Relaxed surfaces of Ni5CuZn2N (P4/mmm)

Miller indices refer to the conventional cell with roughly a = 5.1 Å, c = 3.7 Å. A slab's termination, or an adsorbate's site, needn't be the most stable one. Unless it was free, the lattice is the bulk crystal's, which may come from another functional.

A (001) slab (2 Cu, 2 N, 10 Ni and 4 Zn atoms), relaxed in r2SCAN with the first 9 atoms held:
18
Lattice="5.1039 0 0 0 5.1039 0 0 0 19.6715" pbc="T T F"
N 0 0 5.71
Ni 1.299 1.299 5.912
Ni 3.805 1.299 5.912
Ni 1.299 3.805 5.912
Ni 3.805 3.805 5.912
Ni 0 0 7.664
Zn 2.552 0 7.664
Zn 0 2.552 7.664
Cu 2.552 2.552 7.664
N 0 0 9.533
Ni 1.308 1.308 9.516
Ni 3.796 1.308 9.516
Ni 1.308 3.796 9.516
Ni 3.796 3.796 9.516
Cu 2.552 2.552 11.231
Ni 0 0 11.333
Zn 2.552 0 11.345
Zn 0 2.552 11.345

A (001) slab with N added as an adsorbate (2 Cu, 3 N, 10 Ni and 4 Zn atoms), relaxed in r2SCAN with the first 9 atoms held:
19
Lattice="5.1039 0 0 0 5.1039 0 0 0 19.6715" pbc="T T F"
Zn 2.552 0 5.832
Zn 0 2.552 5.832
Ni 0 0 5.859
Cu 2.552 2.552 5.941
N 0 0 7.664
Ni 1.313 1.313 7.664
Ni 3.791 1.313 7.664
Ni 1.313 3.791 7.664
Ni 3.791 3.791 7.664
Cu 2.552 2.552 9.442
Ni 0 0 9.539
Zn 2.552 0 9.514
Zn 0 2.552 9.514
Ni 1.287 1.287 11.334
Ni 3.817 1.287 11.335
Ni 1.287 3.817 11.335
Ni 3.817 3.817 11.334
N 0 0 11.497
N 2.552 2.552 11.654

A (001) slab with O added as an adsorbate (2 Cu, 2 N, 10 Ni, 1 O and 4 Zn atoms), relaxed in r2SCAN with the first 9 atoms held:
19
Lattice="5.1039 0 0 0 5.1039 0 0 0 19.6715" pbc="T T F"
Zn 2.552 0 5.832
Zn 0 2.552 5.832
Ni 0 0 5.859
Cu 2.552 2.552 5.941
N 0 0 7.664
Ni 1.313 1.313 7.664
Ni 3.791 1.313 7.664
Ni 1.313 3.791 7.664
Ni 3.791 3.791 7.664
Cu 2.552 2.553 9.417
Ni 0 0 9.54
Zn 2.552 0 9.535
Zn 0 2.552 9.535
Ni 1.293 1.293 11.344
Ni 3.811 1.293 11.344
Ni 1.293 3.811 11.344
Ni 3.811 3.811 11.344
N 0 0 11.452
O 2.552 2.552 12.039

A (001) slab (2 Cu, 2 N, 10 Ni and 4 Zn atoms), relaxed in HSE06+D4 with the first 9 atoms held:
18
Lattice="5.1039 0 0 0 5.1039 0 0 0 19.6715" pbc="T T F"
Zn 2.552 0 5.832
Zn 0 2.552 5.832
Ni 0 0 5.859
Cu 2.552 2.552 5.941
N 0 0 7.664
Ni 1.313 1.313 7.664
Ni 3.791 1.313 7.664
Ni 1.313 3.791 7.664
Ni 3.791 3.791 7.664
Ni 0 0 9.508
Zn 2.552 0 9.519
Zn 0 2.552 9.519
Cu 2.552 2.552 9.509
Ni 1.295 1.295 11.28
Ni 3.809 1.295 11.28
Ni 1.295 3.809 11.28
Ni 3.809 3.809 11.28
N 0 0 11.384

A (001) slab with N added as an adsorbate (2 Cu, 3 N, 10 Ni and 4 Zn atoms), relaxed in HSE06+D4 with the first 9 atoms held:
19
Lattice="5.1039 0 0 0 5.1039 0 0 0 19.6715" pbc="T T F"
Zn 2.552 0 5.832
Zn 0 2.552 5.832
Ni 0 0 5.859
Cu 2.552 2.552 5.941
N 0 0 7.664
Ni 1.313 1.313 7.664
Ni 3.791 1.313 7.664
Ni 1.313 3.791 7.664
Ni 3.791 3.791 7.664
Cu 2.552 2.552 9.421
Ni 0 0 9.507
Zn 2.552 0 9.516
Zn 0 2.552 9.516
Ni 1.285 1.285 11.346
Ni 3.82 1.285 11.346
Ni 1.285 3.82 11.346
Ni 3.82 3.82 11.346
N 0 0 11.412
N 2.552 2.552 11.499

A (001) slab with O added as an adsorbate (2 Cu, 2 N, 10 Ni, 1 O and 4 Zn atoms), relaxed in HSE06+D4 with the first 9 atoms held:
19
Lattice="5.1039 0 0 0 5.1039 0 0 0 19.6715" pbc="T T F"
Zn 2.552 0 5.832
Zn 0 2.552 5.832
Ni 0 0 5.859
Cu 2.552 2.552 5.941
N 0 0 7.664
Ni 1.313 1.313 7.664
Ni 3.791 1.313 7.664
Ni 1.313 3.791 7.664
Ni 3.791 3.791 7.664
Ni 0 0 9.485
Zn 2.552 0 9.549
Zn 0 2.552 9.549
Cu 2.552 2.553 9.45
N 0 0 11.345
Ni 1.283 1.283 11.381
Ni 3.821 1.283 11.381
Ni 1.283 3.821 11.382
Ni 3.821 3.821 11.382
O 2.552 2.552 11.931
